Relaxed structures: amorphous SiO2/HfO2 with an oxide layer of 50% Th and 50% Ti

Each slab has the added oxide between SiO2 below and HfO2 above. Learned potentials melted, quenched and relaxed it. DFT then relaxed only its middle, for up to 12 steps.

A slab (Hf24O112Si24Th4Ti4), relaxed in r2SCAN:
168
Lattice="10.5 0 0 0 10.5 0 0 0 29" pbc="T T F"
O 4.05 3.231 5.041
O 6.595 4.036 5.114
O 1.349 4.02 5.294
O 7.47 6.649 5.304
O 6.12 1.372 5.451
O 3.249 5.728 5.524
O 5.039 7.69 5.459
Si 5.555 2.891 5.626
O 9.084 4.483 5.712
O 6.96 9.418 5.661
Si 2.902 4.169 5.774
Si 7.578 5.099 5.878
Si 6.583 7.89 5.941
O 8.576 0.774 6.132
Si 0.034 3.964 6.278
Si 3.808 7.034 6.288
Si 7.029 0.372 6.387
O 2.605 8.134 6.398
O 0.534 10.145 6.63
O 0.008 2.388 6.666
Si 9.966 0.881 6.942
O 5.448 2.96 7.232
Si 1.488 8.949 7.284
O 2.979 3.756 7.365
O 6.995 5.216 7.413
O 0.316 5.029 7.47
O 6.71 7.757 7.565
O 4.504 6.445 7.662
O 0.514 7.755 7.84
O 6.599 0.377 8.011
Si 6.077 6.374 8.132
Si 4.164 3.02 8.189
O 2.411 9.719 8.369
O 9.461 0.794 8.472
Si 0.559 6.25 8.48
O 3.743 1.508 8.598
Si 3.402 0.109 9.351
O 4.579 3.875 9.488
O 9.751 6.008 9.494
O 1.839 6.079 9.452
Si 6.324 0.405 9.596
O 6.262 6.347 9.715
O 4.915 10.059 9.752
Si 9.311 0.287 9.996
O 10.281 9.512 10.248
O 6.085 1.874 10.286
O 7.732 10.409 10.271
O 2.524 0.261 10.701
Si 5.327 3.211 10.772
O 9.866 1.508 10.909
Si 9.616 5.562 11.042
Si 1.921 6.385 11.061
Si 6.593 5.913 11.213
O 2.284 7.925 11.284
Ti 1.31 9.499 11.281
O 1.537 3.126 11.413
O 6.359 4.311 11.374
O 9.576 4.004 11.513
O 8.181 6.124 11.64
O 2.947 5.33 11.726
Si 0.009 2.672 11.824
O 0.436 6.181 11.771
O 4.169 2.943 11.864
Si 2.801 3.766 12.21
O 5.682 6.772 12.22
O 0.686 9.815 12.87
O 0.101 2.188 13.343
O 2.702 3.769 13.82
Si 5.579 7.03 13.836
O 4.207 7.828 14.221
O 6.989 7.709 14.253
O 3 10.292 14.335
O 7.879 2.979 14.377
O 8.49 0.215 14.456
Th 8.096 5.226 14.518
O 5.559 5.52 14.508
Th 0.917 0.582 14.703
O 9.429 7.093 14.665
Ti 8.524 8.836 14.987
Si 3.762 9.136 15.117
Si 8.283 1.66 15.2
Th 3.957 4.056 15.588
O 10.447 9.168 15.594
O 10.387 4.806 15.693
O 5.168 9.674 15.75
Th 0.83 7.095 15.838
O 9.747 1.927 15.951
O 4.646 2.007 15.998
O 2.731 8.649 16.315
O 1.831 2.382 16.37
O 7.26 1.512 16.474
O 7.675 5.32 16.516
O 2.564 5.537 16.455
O 7.877 8.956 16.549
Ti 5.497 0.637 16.699
Ti 0.2 3.373 16.685
O 4.013 0.344 18.09
O 9.312 3.472 18.121
O 1.264 7.229 18.095
O 1.452 0.197 18.22
O 3.861 3.775 18.167
O 6.52 0.165 18.317
O 1.285 3.816 18.277
O 6.582 7.228 18.328
O 9.119 7.182 18.286
O 9.065 0.199 18.442
O 6.691 3.656 18.381
Hf 2.493 1.964 18.456
Hf 7.696 5.529 18.494
O 3.79 7.207 18.452
Hf 2.564 8.945 18.476
Hf 7.792 1.918 18.623
Hf 2.581 5.516 18.602
Hf 7.805 8.906 18.602
Hf 10.493 0.183 19.802
Hf 5.205 3.693 19.809
Hf 10.409 7.206 19.815
Hf 5.156 0.204 19.88
O 1.064 1.975 19.935
Hf 10.411 3.734 19.867
Hf 5.221 7.214 19.852
O 1.083 8.907 19.938
O 1.077 5.521 20.033
O 6.269 5.454 20.047
O 6.316 1.909 20.093
O 6.308 8.976 20.104
O 3.748 1.96 20.184
O 9.018 5.366 20.194
O 3.736 9.096 20.2
O 9.033 2.039 20.288
O 3.775 5.369 20.277
O 9.059 8.898 20.283
O 4.909 0.206 21.945
O 10.157 0.207 21.939
O 4.906 3.702 21.946
O 10.155 3.704 21.941
O 4.904 7.2 21.939
O 10.153 7.202 21.934
O 2.379 0.205 22.139
O 7.626 0.202 22.136
O 2.376 3.703 22.14
O 7.625 3.701 22.138
O 2.372 7.203 22.129
O 7.624 7.202 22.128
Hf 3.493 1.955 22.43
Hf 8.741 1.952 22.423
Hf 3.49 5.455 22.424
Hf 8.74 5.453 22.417
Hf 3.49 8.952 22.421
Hf 8.74 8.952 22.416
Hf 0.903 0.202 23.526
Hf 6.154 0.2 23.53
Hf 0.901 3.703 23.529
Hf 6.154 3.701 23.531
Hf 0.901 7.202 23.521
Hf 6.153 7.2 23.524
O 7.298 1.949 23.95
O 4.855 1.955 23.91
O 10.104 1.955 23.901
O 2.045 5.456 23.947
O 4.854 5.456 23.901
O 7.298 5.453 23.945
O 10.102 5.458 23.897
O 2.047 8.95 23.946
O 7.299 8.948 23.946
O 4.856 8.951 23.896
O 10.105 8.954 23.891
O 2.046 1.953 23.953

A slab (Hf24O112Si24Th4Ti4), relaxed in r2SCAN:
168
Lattice="10.5 0 0 0 10.5 0 0 0 29" pbc="T T F"
O 5.556 5.339 5.172
O 2.915 6.08 5.199
O 3.831 10.454 5.212
O 4.749 7.971 5.293
O 6.627 9.704 5.316
O 1.243 9.675 5.447
O 7.293 3.114 5.724
Si 4.431 6.442 5.678
O 9.223 9.119 5.714
O 1.045 4.351 5.833
O 0.517 7.113 5.831
Si 5.069 9.499 5.751
Si 2.395 0.167 6.01
O 1.891 1.73 6.065
O 9.864 2.401 6.136
Si 1.555 5.878 6.089
Si 6.113 4.17 6.171
Si 0.204 8.68 6.223
Si 7.862 9.688 6.392
Si 0.844 2.901 6.569
O 4.822 3.277 6.643
Si 8.362 2.306 6.702
O 8.015 0.734 6.881
O 4.457 6.346 7.292
O 5.171 9.845 7.351
O 6.718 4.893 7.51
O 2.683 10.059 7.497
O 7.599 8.615 7.607
O 1.917 5.953 7.67
O 0.293 8.938 7.83
Si 4.509 2.993 8.223
O 8.348 3.036 8.173
O 0.941 3.118 8.183
Si 4.021 10.445 8.332
O 3.85 1.557 8.422
Si 3.371 5.82 8.355
Si 7.117 3.914 8.753
O 3.652 4.265 8.772
O 5.903 2.894 9.022
Si 8.016 8.535 9.212
Si 0.31 9.357 9.386
O 9.211 9.534 9.626
Si 0.794 3.634 9.723
O 3.099 6.662 9.718
O 0.77 5.264 9.816
O 8.453 7.027 9.775
O 1.134 0.103 9.906
O 4.233 9.96 9.858
O 7.239 4.755 10.065
O 0.749 7.97 10.191
Si 1.575 6.575 10.31
O 6.859 8.954 10.267
O 9.871 3.17 10.444
O 1.904 2.96 10.658
Si 7.814 5.988 10.87
O 5.426 1.334 11.406
Si 4.602 10.441 11.37
O 6.614 6.757 11.656
O 7.67 2.699 11.822
Si 9.051 3.526 11.812
Si 6.732 8.403 11.808
Th 1.306 1.238 11.91
O 8.854 5.203 11.889
O 1.61 6.465 11.911
O 5.355 9.202 12.2
O 3.28 0.042 12.305
O 10.375 10.185 12.379
Si 6.203 2.348 12.463
O 5.491 3.751 12.822
O 7.926 8.551 12.88
O 9.968 2.935 13.018
Th 10.304 8.185 13.048
O 3.8 6.954 13.316
Si 2.347 6.25 13.357
O 2.68 4.674 13.626
O 6.345 1.426 13.799
O 1.829 2.219 14.183
O 1.175 6.82 14.275
Th 3.883 9.217 14.44
O 1.447 9.415 14.422
Th 5.244 5.193 14.527
Si 2.293 3.636 14.85
O 6.922 6.639 14.89
O 6.079 9.339 14.861
Hf 10.243 2.574 15.008
Ti 7.441 8.311 15.204
O 9.459 8.473 15.173
O 6.123 3.396 15.543
Ti 5.995 1.642 15.586
O 4.276 0.651 15.731
O 10.087 0.651 15.685
O 8.844 3.696 15.704
O 0.961 4.011 15.674
O 3.609 3.865 15.765
O 3.837 7.481 15.78
Ti 0.41 9.595 15.91
O 7.562 0.996 16.474
O 7.361 8.423 17.137
O 1.946 9.743 17.12
O 10.302 2.282 17.505
O 5.076 5.674 17.523
O 5.092 2.139 17.629
O 2.522 2.26 17.599
Hf 9.268 4.156 17.555
O 2.561 5.614 17.63
O 10.321 5.954 17.575
Ti 8.845 0.976 17.742
Hf 3.749 7.298 17.7
O 4.686 9.213 17.73
O 9.945 9.252 17.683
Hf 3.649 0.524 17.754
Hf 3.718 3.928 17.876
O 7.857 5.524 18.015
Hf 8.927 7.416 18.072
O 8.034 2.705 18.434
O 7.527 0.279 18.984
O 2.191 7.686 19.01
Hf 6.275 9.16 18.993
Hf 1.143 2.251 19.116
Hf 1.186 5.778 19.1
Hf 6.27 5.835 19.142
Hf 1.007 9.379 19.07
Hf 6.326 2.038 19.177
O 2.283 0.456 19.361
O 2.373 3.969 19.442
O 10.216 0.612 19.52
O 5.281 3.963 19.511
O 10.316 4.061 19.487
O 4.979 7.412 19.517
O 7.508 7.563 19.505
O 5.019 0.443 19.565
O 10.25 7.516 19.628
O 0.92 2.246 21.228
O 6.17 2.246 21.226
O 0.922 5.746 21.23
O 6.171 5.747 21.228
O 0.924 9.241 21.233
O 6.172 9.244 21.229
O 8.893 2.245 21.42
O 3.644 2.254 21.422
O 8.894 5.749 21.424
O 3.642 5.756 21.424
O 8.896 9.245 21.424
O 3.644 9.251 21.424
Hf 4.759 0.502 21.71
Hf 10.01 0.496 21.711
Hf 4.759 4.005 21.71
Hf 10.009 3.997 21.711
Hf 4.761 7.503 21.712
Hf 10.013 7.497 21.716
Hf 7.421 2.245 22.811
Hf 2.173 2.252 22.812
Hf 7.424 5.747 22.813
Hf 2.173 5.753 22.816
Hf 2.176 9.25 22.817
Hf 7.425 9.245 22.813
O 0.878 0.502 23.186
O 3.32 0.503 23.235
O 6.126 0.5 23.185
O 8.569 0.496 23.235
O 0.877 4.002 23.186
O 3.32 4.004 23.236
O 6.127 4 23.184
O 8.569 3.994 23.234
O 0.882 7.497 23.191
O 3.325 7.504 23.243
O 6.132 7.498 23.186
O 8.574 7.498 23.241

A slab (Hf24O112Si24Th4Ti4), relaxed in r2SCAN:
168
Lattice="10.5 0 0 0 10.5 0 0 0 29" pbc="T T F"
O 7.792 6.409 5.137
O 5.131 6.697 5.245
O 9.318 0.576 5.251
O 4.4 3.028 5.327
O 6.5 4.325 5.29
O 0.735 9.336 5.275
O 9.634 3.344 5.421
O 1.735 3.892 5.512
O 2.828 7.731 5.534
O 7.236 1.981 5.576
O 10.344 5.91 5.628
Si 6.416 5.857 5.712
Si 8.843 1.992 5.911
Si 5.953 2.95 5.892
O 9.013 8.357 5.891
Si 0.259 4.372 6.032
Si 9.833 9.723 5.987
Si 9.035 6.769 6.093
Si 2.049 9.017 6.132
Si 3.193 3.701 6.24
O 2.794 10.474 6.24
Si 3.943 6.858 6.348
O 3.531 5.275 6.721
O 6.294 5.914 7.341
O 3.059 2.506 7.363
O 9.304 1.963 7.48
O 5.747 2.725 7.481
Si 2.815 0.906 7.592
O 4.352 7.884 7.584
O 1.593 8.544 7.615
O 9.842 10.011 7.587
O 0.318 4.396 7.659
O 8.743 6.346 7.665
Si 10.226 0.905 8.314
O 1.346 0.961 8.283
Si 7.461 5.685 8.443
O 3.918 0.04 8.477
O 7.516 4.09 8.76
O 1.739 6.244 8.829
Si 6.295 3.067 8.936
Si 4.189 8.93 8.881
Si 1.525 7.835 9.019
Si 0.706 5.016 9.083
O 5.053 3.752 9.719
O 6.834 1.803 9.767
O 0.183 8.137 9.833
O 2.839 8.409 9.77
O 9.845 0.967 9.875
O 7.134 6.37 9.858
O 1.426 3.914 10.02
O 10.003 5.606 10.005
O 5.199 8.68 10.07
Si 10.265 6.974 10.909
Si 4.693 3.716 11.294
Si 6.835 1.617 11.385
Si 7.479 6.507 11.449
Si 9.814 1.032 11.482
O 3.406 2.67 11.553
O 8.861 7.364 11.569
Ti 1.686 3.404 11.717
O 6.022 0.314 11.773
O 4.204 5.154 11.765
Th 4.177 7.458 11.826
O 8.37 1.633 11.922
O 1.051 6.743 11.859
O 5.913 2.872 12.018
O 0.486 2.068 12.054
O 7.721 5.083 12.22
O 6.26 7.203 12.208
O 10.161 10.118 12.177
O 2.247 9.688 12.575
Th 4.081 0.559 12.768
O 1.439 4.311 13.255
Si 0.802 9.734 13.3
O 4.665 8.99 13.679
Hf 1.139 6.417 13.938
O 3.144 7.014 13.948
Ti 8.235 5.026 13.989
O 9.685 5.924 13.988
O 0.435 8.38 14.147
O 3.018 1.841 14.296
O 0.642 0.352 14.491
O 5.456 1.027 14.521
O 8.785 3.412 14.764
Th 0.865 2.61 14.989
O 7.825 9.965 14.978
O 7.208 5.965 15.213
Ti 4.038 8.127 15.164
O 5.393 4.127 15.352
Si 6.485 0.153 15.486
Hf 4.371 2.496 15.715
O 1.347 5.772 15.776
Si 5.931 5.486 16.049
O 2.761 8.894 16.132
O 2.656 3.402 16.189
O 4.798 6.675 16.227
Th 9.739 9.575 16.198
O 9.624 1.372 16.297
O 5.462 9.677 16.324
O 6.81 1.494 16.428
Ti 8.298 2.549 16.36
O 0.298 3.445 17.06
Hf 1.783 4.856 17.445
O 4.447 1.778 17.581
O 6.154 5.218 17.641
O 0.128 7.839 17.781
O 8.237 9.796 17.759
O 8.241 3.457 17.904
O 0.988 10.348 17.854
Hf 2.08 8.535 18.064
Hf 4.828 10.26 18.214
O 2.46 6.602 18.281
O 3.567 4.387 18.48
Hf 4.51 6.307 18.518
O 4.202 8.399 18.549
Hf 10.139 3.203 18.973
O 0.442 5.108 19.053
O 8.4 6.203 19.231
O 3.219 0.494 19.299
O 9.718 1.164 19.397
Hf 3.808 2.573 19.391
O 6.154 0.035 19.52
Hf 7.103 4.708 19.495
Hf 10.097 6.964 19.527
Hf 8.138 10.384 19.561
Hf 1.16 0.443 19.73
O 1.663 2.584 19.665
O 5.608 5.98 20.013
O 1.647 8.928 20.022
O 5.548 3.247 20.051
O 9.083 8.758 20.132
O 8.754 3.69 20.236
O 0.206 1.968 21.747
O 3.703 1.969 21.747
O 7.204 1.97 21.749
O 0.206 7.22 21.739
O 3.706 7.221 21.739
O 7.207 7.221 21.741
O 0.206 4.495 21.937
O 3.702 4.495 21.934
O 7.204 4.497 21.936
O 0.205 9.747 21.937
O 3.71 9.748 21.936
O 7.209 9.749 21.933
Hf 1.954 3.378 22.229
Hf 5.453 3.381 22.226
Hf 8.954 3.38 22.228
Hf 1.958 8.632 22.22
Hf 5.459 8.632 22.22
Hf 8.956 8.632 22.222
Hf 0.206 0.715 23.331
Hf 3.708 0.716 23.33
Hf 7.207 0.716 23.33
Hf 0.207 5.968 23.324
Hf 3.705 5.968 23.322
Hf 7.206 5.969 23.324
O 1.953 2.008 23.705
O 5.451 2.013 23.703
O 8.957 2.011 23.703
O 5.453 4.823 23.748
O 1.954 7.261 23.692
O 5.456 7.264 23.694
O 8.958 7.262 23.696
O 1.958 10.066 23.75
O 1.956 4.819 23.754
O 8.954 4.821 23.752
O 5.461 10.069 23.752
O 8.954 10.067 23.755

A slab (Hf24O112Si24Th4Ti4), relaxed in r2SCAN:
168
Lattice="10.5 0 0 0 10.5 0 0 0 29" pbc="T T F"
O 3.676 7.601 5.06
O 3.082 10.198 5.194
O 5.307 5.463 5.275
O 2.122 2.226 5.356
O 2.661 4.949 5.35
O 0.123 4.007 5.552
O 5.762 9.239 5.567
Si 3.829 6.07 5.657
Si 4.127 9.036 5.739
O 0.396 0.261 5.785
O 7.866 4.524 5.809
O 7.292 7.121 5.8
Si 1.979 0.696 5.932
O 8.884 2.026 5.91
Si 1.704 3.715 5.913
O 8.358 9.813 5.864
Si 9.169 3.607 6.234
Si 6.698 5.622 6.156
Si 7.172 8.71 6.233
Si 9.377 0.523 6.362
O 3.804 6.419 7.24
O 4.008 9.13 7.356
O 2.336 0.606 7.527
O 1.901 3.538 7.516
O 6.119 5.39 7.708
O 9.402 3.874 7.819
O 7.287 8.563 7.867
O 9.405 0.626 7.989
O 8.967 6.445 8.103
Si 4.685 5.792 8.431
Si 3.455 10.267 8.351
Si 9.754 5.168 8.724
O 0.86 5.498 8.776
Si 8.414 7.812 8.777
O 4.608 0.813 8.874
Si 2.038 4.327 8.912
O 3.615 4.708 9.038
O 9.621 8.808 9.107
Si 9.676 10.402 9.388
O 4.869 6.848 9.601
O 6.027 3.166 9.713
O 2.919 9.635 9.756
O 0.646 0.196 9.887
Si 5.263 1.767 9.995
O 1.776 3.34 10.192
O 7.722 7.416 10.176
O 9.411 4.875 10.263
O 8.695 0.453 10.517
Si 1.807 10.145 10.835
O 6.266 0.951 10.968
O 4.159 2.455 11.034
Si 4.438 6.696 11.161
Si 2.559 2.588 11.414
O 2.928 7.121 11.436
O 8.116 2.907 11.454
Ti 5.808 3.906 11.511
O 2.176 1.005 11.647
Si 7.76 1.255 11.552
Si 8.714 4.41 11.601
O 4.569 5.169 11.667
Si 7.225 7.168 11.685
O 7.362 5.408 11.766
O 5.647 7.501 11.845
O 1.371 9.03 11.922
Si 1.855 7.597 12.566
O 0.614 6.567 12.743
O 7.965 8.01 12.791
O 2.398 3.173 12.875
O 9.566 4.504 12.964
O 7.885 0.785 13.058
O 6.086 3.248 13.074
O 4.015 10.351 13.464
Si 10.426 5.622 13.903
O 2.586 7.694 14.001
O 5.432 8.012 14.415
Th 7.239 9.499 14.392
Th 2.846 1.566 14.455
Hf 7.496 3.567 14.655
O 9.229 6.357 14.706
Ti 3.818 9.039 14.67
O 0.997 5.137 15.011
O 2.336 10.067 15.328
O 6.748 5.145 15.387
O 9.251 9.319 15.36
O 6.652 2.078 15.546
O 9.211 3.364 15.484
O 1.036 1.722 15.723
O 3.938 5.429 15.71
O 5.308 10.408 15.719
Hf 5.517 6.601 15.9
Hf 2.276 6.324 16.199
Ti 9.231 7.438 16.167
O 0.545 7.719 16.289
O 7.275 7.975 16.273
Si 5.527 1.339 16.423
O 3.756 7.95 16.381
O 4.094 2.167 16.47
Th 0.5 10.055 16.689
Th 0.107 3.208 17.181
O 2.107 4.543 17.708
O 8.849 6.576 17.779
O 6.151 1.391 17.918
O 9.781 1.24 18.014
O 5.551 6.761 17.969
O 2.242 6.96 18.113
O 8.994 9.243 18.134
O 2.334 9.726 18.134
O 8.664 3.911 18.274
O 5.553 3.975 18.326
O 5.605 9.303 18.319
Hf 3.565 3.133 18.355
Hf 7.316 8.104 18.421
O 1.838 2.022 18.53
Hf 3.793 8.246 18.479
Ti 7.168 3.051 18.81
Hf 9.065 0.168 19.58
O 4.081 1.59 19.603
Hf 5.681 0.3 19.672
Hf 2.263 0.438 19.708
Hf 5.496 5.598 19.695
Hf 9.147 5.612 19.658
Hf 1.885 5.737 19.695
O 7.474 1.577 19.905
O 7.306 6.724 19.884
O 0.203 6.793 19.872
O 0.318 4.288 20.029
O 3.878 6.846 19.981
O 3.666 4.301 20.062
O 7.362 9.497 20.127
O 0.4 10.099 20.123
O 7.191 4.247 20.231
O 3.863 9.606 20.175
O 2.075 0.232 21.81
O 5.575 0.235 21.805
O 9.066 0.234 21.807
O 2.077 5.484 21.815
O 5.579 5.487 21.817
O 9.068 5.485 21.818
O 2.08 2.955 22.003
O 5.576 2.958 22.009
O 9.075 2.959 22.006
O 2.078 8.205 22.006
O 5.581 8.205 22.009
O 9.077 8.205 22.006
Hf 0.328 4.072 22.295
Hf 3.828 4.072 22.297
Hf 7.326 4.075 22.3
Hf 0.327 9.32 22.292
Hf 3.83 9.319 22.29
Hf 7.328 9.321 22.29
Hf 2.077 1.483 23.393
Hf 5.576 1.481 23.393
Hf 9.074 1.484 23.392
Hf 2.079 6.735 23.398
Hf 5.58 6.734 23.403
Hf 9.077 6.735 23.402
O 0.32 0.188 23.763
O 3.829 0.185 23.763
O 7.322 0.188 23.764
O 0.328 2.628 23.816
O 3.825 2.627 23.823
O 7.326 2.63 23.823
O 0.329 5.438 23.77
O 3.828 5.437 23.772
O 7.325 5.438 23.78
O 0.328 7.881 23.821
O 3.829 7.88 23.82
O 7.33 7.883 23.825

A slab (Hf24O112Si24Th4Ti4), relaxed in r2SCAN:
168
Lattice="10.5 0 0 0 10.5 0 0 0 30" pbc="T T F"
O 2.317 4.683 5.493
O 4.77 3.497 5.687
O 10.159 4.002 5.656
O 4.715 6.122 5.764
O 7.372 3.883 6.045
Si 3.841 4.795 6.086
O 1.594 2.268 6.267
Si 1.159 3.825 6.282
O 6.919 7.622 6.298
O 6.469 1.469 6.519
O 2.811 0.039 6.639
Si 6.066 3.047 6.57
Si 8.874 3.632 6.607
O 8.157 9.908 6.64
Si 5.41 7.195 6.774
O 4.389 8.449 6.842
O 8.982 2.022 6.901
O 9.612 7.793 7.054
Si 7.846 0.887 7.196
Si 8.081 8.376 7.181
Si 2.26 1.358 7.416
Si 3.17 9.232 7.533
O 3.602 4.779 7.685
O 1.856 8.238 7.699
O 1.033 4.197 7.868
O 8.996 4.578 7.93
O 5.712 3.369 8.142
O 3.384 2.216 8.228
Si 0.318 7.854 8.175
O 5.585 6.609 8.289
O 1.217 0.791 8.518
Si 4.162 3.597 8.627
O 7.567 8.204 8.741
O 7.768 0.681 8.782
Si 10.361 4.846 8.783
O 0.245 6.421 8.948
O 3.718 9.927 8.909
O 10.392 9.069 9.151
Si 6.425 7.372 9.461
Si 0.478 10.479 9.683
O 9.847 0.939 10.221
Si 8.264 1.211 10.21
O 3.806 3.976 10.164
O 10.224 4.184 10.246
O 8.036 2.804 10.326
O 5.564 8.508 10.252
Si 4.466 9.723 10.322
O 7.167 6.506 10.595
O 5.052 0.559 10.951
O 1.404 10.168 10.959
O 1.86 5.691 11.129
Si 9.132 3.539 11.288
Si 3.348 5.041 11.325
O 4.432 6.223 11.341
O 9.809 6.821 11.431
O 7.704 0.518 11.535
O 3.575 9.01 11.529
Si 8.311 6.299 11.752
O 8.336 4.728 12.048
Si 0.773 6.447 12.1
Si 2.074 9.333 12.137
O 9.694 2.545 12.398
Ti 6.092 0.577 12.549
O 1.465 7.891 12.483
O 3.357 4.357 12.814
Th 5.283 7.591 12.809
O 7.656 7.038 13.043
O 6.382 9.465 13.103
O 9.41 9.278 13.19
O 0.451 5.547 13.381
O 2.261 10.32 13.397
Th 9.307 0.879 13.825
O 7.107 1.684 13.786
O 4.689 0.901 13.888
Si 3.827 4.735 14.329
O 4.779 6.069 14.326
Ti 8.677 8.12 14.351
Si 3.505 10.44 14.48
O 4.054 8.896 14.63
O 0.713 2.482 14.67
O 4.593 3.459 14.92
Ti 5.964 2.322 15.142
O 10.319 7.568 15.131
O 2.669 5.219 15.36
Th 0.456 4.929 15.516
O 8.147 9.461 15.452
O 0.488 10.185 15.492
O 2.972 0.745 15.826
O 7.759 6.898 15.849
O 7.222 3.364 15.915
Ti 0.892 1.538 16.103
Si 0.447 8.711 16.138
O 9.381 1.507 16.209
Th 4.122 7.241 16.557
O 1.881 8.144 16.645
O 5.882 1.304 16.686
O 9.349 4.507 17.02
Hf 7.312 5.208 17.092
O 5.41 5.594 17.058
O 1.122 2.927 17.231
Hf 7.695 8.493 17.229
O 5.744 8.602 17.29
Hf 7.966 1.904 17.521
O 10.077 8.619 17.532
Hf 4.033 1.076 17.66
O 0.891 5.82 17.84
O 3.631 2.777 18.398
O 7.755 6.771 18.444
O 2.635 10.308 18.429
O 7.63 10.421 18.381
O 7.092 3.543 18.502
Hf 0.221 4.086 18.721
O 3.21 7.074 18.691
Hf 1.157 7.632 18.679
O 9.338 2.419 18.984
O 4.923 0.597 19.447
O 10.251 7.413 19.989
O 9.444 4.814 20.057
Hf 6.62 10.173 20.113
O 1.638 4.281 20.18
Hf 3.328 3.375 20.267
Hf 8.008 3.361 20.308
Hf 8.485 6.686 20.345
Hf 3.241 10.187 20.305
O 4.317 5.076 20.516
Hf 3.983 7.021 20.509
O 4.902 8.804 20.48
O 2.233 8.377 20.679
O 2.442 1.49 20.825
O 7.156 1.496 20.817
O 7.434 8.438 20.777
O 7.142 5.088 20.897
O 3.248 3.235 22.465
O 8.499 3.232 22.468
O 3.244 6.742 22.462
O 8.496 6.731 22.467
O 3.25 10.234 22.46
O 8.502 10.227 22.468
O 0.723 3.235 22.656
O 5.975 3.234 22.662
O 0.72 6.736 22.656
O 5.971 6.734 22.659
O 0.725 10.234 22.655
O 5.976 10.233 22.661
Hf 1.841 1.485 22.945
Hf 1.837 4.987 22.947
Hf 1.84 8.485 22.944
Hf 7.091 1.483 22.954
Hf 7.088 4.985 22.952
Hf 7.089 8.483 22.952
Hf 4.503 3.233 24.049
Hf 9.755 3.232 24.049
Hf 4.5 6.735 24.047
Hf 9.753 6.733 24.048
Hf 4.503 10.232 24.046
Hf 9.758 10.231 24.048
O 3.212 1.486 24.417
O 8.464 1.485 24.423
O 3.208 4.989 24.418
O 8.462 4.985 24.422
O 3.211 8.49 24.418
O 8.462 8.482 24.425
O 0.404 1.482 24.469
O 5.652 1.483 24.474
O 0.402 4.984 24.471
O 5.649 4.984 24.475
O 0.404 8.484 24.471
O 5.651 8.481 24.474
